Relaxed crystal structures

Li3V6O16 (Pm), relaxed in r2SCAN:
{"group": "Pm", "cell": {"a": 6.688, "b": 3.583, "c": 11.816, "beta": 104.89}, "sites": [["Li", "1a", 0, 0, 0], ["Li", "1a", 0.2895, 0, 0.3699], ["Li", "1b", 0.628, 0.5, 0.641], ["V", "1a", 0.5081, 0, 0.8551], ["V", "1a", 0.5495, 0, 0.1215], ["V", "1a", 0.6954, 0, 0.4], ["V", "1b", 0.0777, 0.5, 0.5188], ["V", "1b", 0.1197, 0.5, 0.7835], ["V", "1b", 0.9392, 0.5, 0.2353], ["O", "1a", 0.2051, 0, 0.7799], ["O", "1a", 0.3174, 0, 0.0412], ["O", "1a", 0.4918, 0, 0.2744], ["O", "1a", 0.5692, 0, 0.5005], ["O", "1a", 0.6345, 0, 0.7559], ["O", "1a", 0.6856, 0, 0.99], ["O", "1a", 0.873, 0, 0.2482], ["O", "1a", 1.0008, 0, 0.4927], ["O", "1b", 0.0459, 0.5, 0.1287], ["O", "1b", 0.1489, 0.5, 0.3647], ["O", "1b", 0.3119, 0.5, 0.5982], ["O", "1b", 0.4223, 0.5, 0.8588], ["O", "1b", 0.6344, 0.5, 0.1456], ["O", "1b", 0.7687, 0.5, 0.3922], ["O", "1b", 0.9413, 0.5, 0.6482], ["O", "1b", 0.9924, 0.5, 0.8819]]}
